Relaxed structures: Fm-3m Al(100) on Cmcm NiB(111)

6 cells of Al(100) on 3 of NiB(111), with [01-3] along [3-1-2]; the film is strained by +2.5% and −2.8% in the plane and +0.4% along its normal. The learned potential PET-MAD placed the film on the substrate, for up to three pairs of terminations. DFT then relaxed up to 6 Å on each side of the interface, with the rest of the substrate held and the rest of the film rigid, and the same atoms of each slab alone.

The interface (Al36B36Ni36), relaxed in r2SCAN+rVV10:
108
Lattice="5.0064 4.0068 0 -6.7858 4.0068 0 0 0 35.84" pbc="T T F"
B 0.738 1.621 6.739
B -2.117 5.628 6.739
B 1.814 5.628 6.739
Ni -3.121 3.685 6.918
Ni 0.81 3.685 6.918
Ni -2.045 7.692 6.918
Ni -1.166 2.09 7.225
B -5.073 4.255 7.186
B -1.143 4.255 7.186
B 2.788 4.255 7.186
Ni -4.021 6.097 7.225
Ni -0.091 6.097 7.225
B -2.059 3.424 8.621
B 1.872 3.424 8.621
B -0.983 7.431 8.621
Ni 0.803 1.531 8.858
Ni -2.052 5.538 8.858
Ni 1.878 5.538 8.858
Ni -4.032 3.932 9.258
Ni -0.102 3.932 9.258
Ni 3.829 3.932 9.258
B -1.138 2.07 9.368
B -3.994 6.077 9.368
B -0.063 6.077 9.368
B -2.072 1.225 10.657
B -4.927 5.232 10.657
B -0.997 5.232 10.657
Ni -2.062 3.361 10.792
Ni 1.869 3.361 10.792
Ni -0.986 7.368 10.792
Ni -0.079 1.735 11.216
Ni -2.934 5.742 11.216
Ni 0.997 5.742 11.216
B -4.006 3.881 11.373
B -0.075 3.881 11.373
B 3.856 3.881 11.373
B -4.932 3.038 12.643
B -1.001 3.038 12.643
B 2.93 3.038 12.643
Ni -4.927 5.184 12.8
Ni -0.997 5.184 12.8
Ni 2.934 5.184 12.8
Ni -2.935 3.557 13.207
Ni 0.995 3.553 13.199
Ni -1.857 7.563 13.205
B -0.069 1.695 13.375
B -2.926 5.698 13.366
B 1.007 5.702 13.367
B -0.995 0.858 14.65
B 0.081 4.85 14.622
B -3.861 4.856 14.652
Ni -4.921 2.995 14.784
Ni -0.99 2.988 14.783
Ni 2.94 2.993 14.761
Ni 0.999 1.372 15.236
Ni -1.867 5.369 15.2
Ni 2.078 5.38 15.213
B -2.943 3.516 15.376
B 0.988 3.497 15.36
B -1.87 7.539 15.372
B -3.846 2.685 16.711
B -2.759 6.685 16.66
B 0.1 2.679 16.762
Ni 0.101 4.816 16.753
Ni -0.975 0.845 16.89
Ni -3.821 4.807 16.858
Ni -1.843 3.261 17.141
Ni 2.12 3.265 17.106
Ni -0.766 7.234 17.155
B 1.055 1.363 17.421
B 2.077 5.344 17.378
B -1.795 5.38 17.369
Al -2.785 7.169 18.874
Al 0.431 5.545 19.006
Al -1.71 1.877 19.167
Al 1.091 2.773 19.195
Al -5.097 4.174 19.212
Al -2.319 4.486 19.255
Al -0.047 0.977 21.132
Al -0.58 3.674 21.129
Al -3.977 5.715 21.147
Al -1.216 6.34 21.11
Al -3.437 2.978 21.169
Al 2.197 4.346 21.159
Al -1.72 2.016 23.17
Al 1.088 2.65 23.153
Al 3.887 3.353 23.155
Al -5.108 4.003 23.161
Al -2.305 4.675 23.16
Al 0.478 5.321 23.154
Al -0.02 0.997 25.226
Al -3.413 3 25.226
Al -0.614 3.668 25.226
Al 2.186 4.336 25.226
Al -4.007 5.671 25.226
Al -1.207 6.339 25.226
Al -1.718 1.996 27.242
Al 1.082 2.664 27.242
Al 3.882 3.332 27.242
Al -5.11 3.999 27.242
Al -2.311 4.667 27.242
Al 0.489 5.335 27.242
Al -0.021 0.995 29.276
Al -3.413 2.999 29.276
Al -0.614 3.667 29.276
Al 2.186 4.335 29.276
Al -4.007 5.67 29.276
Al -1.207 6.338 29.276

The strained slab of Fm-3m Al(100) alone (Al36), relaxed in r2SCAN+rVV10:
36
Lattice="5.0064 4.0068 0 -6.7858 4.0068 0 0 0 24" pbc="T T F"
Al -1.719 1.986 6.871
Al 1.081 2.654 6.871
Al 3.881 3.322 6.871
Al -5.112 3.99 6.871
Al -2.312 4.658 6.871
Al 0.488 5.325 6.871
Al -0.022 0.985 8.905
Al -3.415 2.988 8.905
Al -0.615 3.656 8.905
Al 2.184 4.324 8.905
Al -4.008 5.66 8.905
Al -1.208 6.327 8.905
Al -1.719 1.987 10.932
Al 1.081 2.655 10.932
Al 3.881 3.322 10.932
Al -5.112 3.99 10.932
Al -2.312 4.658 10.932
Al 0.488 5.326 10.932
Al -0.022 0.985 13.01
Al -3.415 2.989 13.01
Al -0.615 3.656 13.01
Al 2.185 4.324 13.01
Al -4.008 5.66 13.01
Al -1.208 6.328 13.01
Al -1.719 1.984 15.027
Al 1.081 2.652 15.027
Al 3.881 3.32 15.027
Al -5.112 3.988 15.027
Al -2.312 4.656 15.027
Al 0.488 5.324 15.027
Al -0.022 0.984 17.06
Al -3.415 2.987 17.06
Al -0.615 3.655 17.06
Al 2.184 4.323 17.06
Al -4.008 5.659 17.06
Al -1.208 6.326 17.06
